Relaxed structures from a DFT study of these cases:
- solid Ti(C13H14Si)(NMe2)2 (C13H14Si has SMILES c1c[cH-]c([Si]2(c3cc[cH-]c3)CCC2)c1); molecular crystal, 2 formula units per primitive cell, hypothetical packing copied from the Zr analogue
- gaseous Ti(C13H14Si)(NMe2)2 (C13H14Si has SMILES c1c[cH-]c([Si]2(c3cc[cH-]c3)CCC2)c1); 2 formula units per primitive cell, hypothetical packing copied from the Zr analogue

They can include metastable forms, forms that only their symmetry keeps from distorting, and reference structures, such as a clean host or a free molecule. Many lattices were held, and may come from another functional.

A free molecule (17 C, 26 H, 2 N, 1 Si and 1 Ti atoms), relaxed in rev-vdW-DF2:
47
pbc="F F F"
H 2.418 -0.391 2.333
H 1.75 0.837 3.433
H 3.232 1.185 2.513
H 2.272 3.142 1.772
H 0.697 2.857 2.554
H 0.786 3.167 0.786
H -0.646 1.801 -2.776
H 0.94 1.528 -3.538
H 0.486 3.164 -3.001
H 2.872 2.079 -0.49
H 2.456 3.342 -1.694
H 2.977 1.733 -2.242
H -3.78 -4.619 0.731
H -4.197 -2.895 0.837
H -3.494 -2.877 -1.538
H -2.315 -4.187 -1.236
H -1.517 -4.172 1.667
H -2.378 -2.856 2.517
H 3.288 -0.707 0.263
H 2.514 -0.396 -2.282
H -1.401 2.626 1.63
H -1.747 2.743 -1.019
H 1.29 -1.986 1.594
H 0.031 -1.392 -2.534
H -1.451 0.041 2.375
H -2.109 0.224 -1.935
N 1.447 1.241 1.373
N 0.997 1.837 -1.432
C 2.244 0.683 2.449
C 1.28 2.666 1.628
C 0.411 2.089 -2.733
C 2.386 2.26 -1.457
C -3.38 -3.599 0.615
C -2.791 -3.292 -0.804
C -2.147 -3.279 1.53
C 2.343 -1.042 -0.157
C 1.939 -0.877 -1.495
C -1.572 1.779 0.973
C -1.757 1.837 -0.419
C 1.292 -1.71 0.541
C 0.632 -1.41 -1.625
C -1.603 0.415 1.363
C -1.921 0.511 -0.901
C 0.238 -1.978 -0.373
C -1.875 -0.385 0.215
Si -1.542 -2.207 0.103
Ti 0.405 0.468 -0.117

A free molecule (17 C, 26 H, 2 N, 1 Si and 1 Ti atoms, net moment 2 μB), relaxed in rev-vdW-DF2:
47
pbc="F F F"
H 2.069 -0.051 2.568
H 1.583 1.445 3.411
H 3.148 1.379 2.573
H 2.521 3.345 1.089
H 1.148 3.406 2.216
H 0.861 3.341 0.438
H -0.714 1.689 -2.68
H 0.814 1.63 -3.602
H 0.308 3.152 -2.838
H 2.991 1.733 -0.736
H 2.443 3.264 -1.469
H 2.872 1.901 -2.527
H -3.901 -4.677 0.321
H -4.281 -2.964 0.596
H -3.432 -2.708 -1.718
H -2.305 -4.078 -1.494
H -1.687 -4.409 1.43
H -2.567 -3.171 2.373
H 3.237 -0.715 0.466
H 2.583 -0.506 -2.125
H -1.064 2.359 2.005
H -1.598 2.741 -0.595
H 1.214 -1.982 1.747
H 0.144 -1.58 -2.484
H -1.305 -0.263 2.554
H -2.237 0.344 -1.685
N 1.45 1.52 1.303
N 1.035 1.67 -1.5
C 2.089 1.043 2.504
C 1.489 2.961 1.255
C 0.321 2.048 -2.695
C 2.392 2.155 -1.555
C -3.469 -3.664 0.345
C -2.785 -3.221 -0.994
C -2.288 -3.488 1.36
C 2.313 -1.072 0.016
C 1.968 -0.961 -1.353
C -1.344 1.583 1.297
C -1.626 1.784 -0.077
C 1.243 -1.717 0.691
C 0.687 -1.532 -1.541
C -1.478 0.204 1.585
C -1.941 0.524 -0.652
C 0.228 -2.034 -0.278
C -1.877 -0.471 0.384
Si -1.571 -2.281 0.1
Ti 0.32 0.325 -0.03

The crystal (TiSiC17H26N2), relaxed in rev-vdW-DF2 with the lattice free:
{"group": "P-1", "cell": {"a": 7.922, "b": 8.023, "c": 14.362, "alpha": 94.47, "beta": 96.71, "gamma": 114.91}, "sites": [["C", "2i", 0.1053, 0.3344, 0.4955], ["C", "2i", 0.1411, 0.6134, 0.266], ["C", "2i", 0.1907, 0.4335, 0.0752], ["C", "2i", 0.199, 0.2016, 0.4737], ["C", "2i", 0.1998, 0.9629, 0.1253], ["C", "2i", 0.2046, 0.7945, 0.3138], ["C", "2i", 0.2292, 0.9811, 0.71], ["C", "2i", 0.2299, 0.9622, 0.8075], ["C", "2i", 0.2515, 0.1644, 0.6982], ["C", "2i", 0.2564, 0.479, 0.5777], ["C", "2i", 0.2584, 0.1324, 0.8572], ["C", "2i", 0.2729, 0.5435, 0.2983], ["C", "2i", 0.2761, 0.2586, 0.791], ["C", "2i", 0.365, 0.6989, 0.0085], ["C", "2i", 0.3774, 0.839, 0.374], ["C", "2i", 0.4179, 0.6806, 0.3677], ["C", "2i", 0.4737, 0.1964, 0.2192], ["H", "2i", 0.0149, 0.542, 0.2126], ["H", "2i", 0.0281, 0.7408, 0.478], ["H", "2i", 0.0694, 0.4043, 0.0188], ["H", "2i", 0.0748, 0.3975, 0.4341], ["H", "2i", 0.103, 0.0551, 0.4492], ["H", "2i", 0.1126, 0.9903, 0.1742], ["H", "2i", 0.1253, 0.8166, 0.0934], ["H", "2i", 0.1349, 0.3706, 0.1365], ["H", "2i", 0.1351, 0.8851, 0.3045], ["H", "2i", 0.1985, 0.53, 0.6333], ["H", "2i", 0.2055, 0.0509, 0.0685], ["H", "2i", 0.2094, 0.8731, 0.6531], ["H", "2i", 0.2159, 0.8395, 0.8397], ["H", "2i", 0.2364, 0.6571, 0.9546], ["H", "2i", 0.2634, 0.4068, 0.2752], ["H", "2i", 0.2668, 0.1621, 0.9332], ["H", "2i", 0.2681, 0.358, 0.0472], ["H", "2i", 0.2935, 0.2533, 0.4212], ["H", "2i", 0.3036, 0.4036, 0.8081], ["H", "2i", 0.3581, 0.5983, 0.5495], ["H", "2i", 0.3771, 0.7553, 0.7506], ["H", "2i", 0.4003, 0.2134, 0.2785], ["H", "2i", 0.442, 0.8509, 0.0176], ["H", "2i", 0.4527, 0.6379, 0.978], ["H", "2i", 0.4633, 0.292, 0.1693], ["H", "2i", 0.4652, 0.9729, 0.4175], ["N", "2i", 0.3115, 0.6312, 0.0968], ["N", "2i", 0.3891, 0.0066, 0.1724], ["Si", "2i", 0.3365, 0.2918, 0.5976], ["Ti", "2i", 0.4444, 0.803, 0.2158]]}

A free molecule (17 C, 26 H, 2 N, 1 Si and 1 Ti atoms), relaxed in rev-vdW-DF2:
47
pbc="F F F"
H 2.101 -1.81 -1.988
H 1.321 -1.255 -3.491
H 1.23 -2.972 -3.028
H -1.133 -2.955 -3.164
H -1.099 -1.256 -3.688
H -2.093 -1.726 -2.278
H -3.234 0.512 0.547
H -3.479 -0.86 1.653
H -4.115 -0.936 -0.008
H -1.294 -3.155 -0.167
H -3.066 -2.971 -0.261
H -2.267 -2.954 1.331
H 2.569 4.548 2.974
H 1.492 4.683 1.568
H -0.042 3.348 2.983
H 1.339 2.537 3.777
H 3.728 2.594 1.953
H 3.302 3.429 0.431
H 1.841 -3.001 -0.061
H -0.02 -2.986 1.86
H -0.517 0.777 -3.177
H -2.645 1.055 -1.573
H 2.884 -0.513 -0.245
H -0.22 -0.481 2.824
H 1.682 1.423 -1.775
H -1.762 1.96 0.836
N -0.017 -1.691 -1.892
N -2.016 -1.187 0.153
C 1.213 -1.94 -2.618
C -1.139 -1.911 -2.788
C -3.255 -0.58 0.6
C -2.153 -2.634 0.273
C 2.01 3.967 2.224
C 0.973 2.958 2.827
C 2.897 3.006 1.359
C 1.561 -2.141 0.543
C 0.58 -2.136 1.549
C -0.499 1.128 -2.148
C -1.615 1.275 -1.303
C 2.088 -0.828 0.429
C 0.48 -0.815 2.057
C 0.657 1.477 -1.407
C -1.149 1.746 -0.038
C 1.451 0.001 1.408
C 0.26 1.912 -0.104
Si 1.403 1.854 1.361
Ti -0.228 -0.494 -0.319
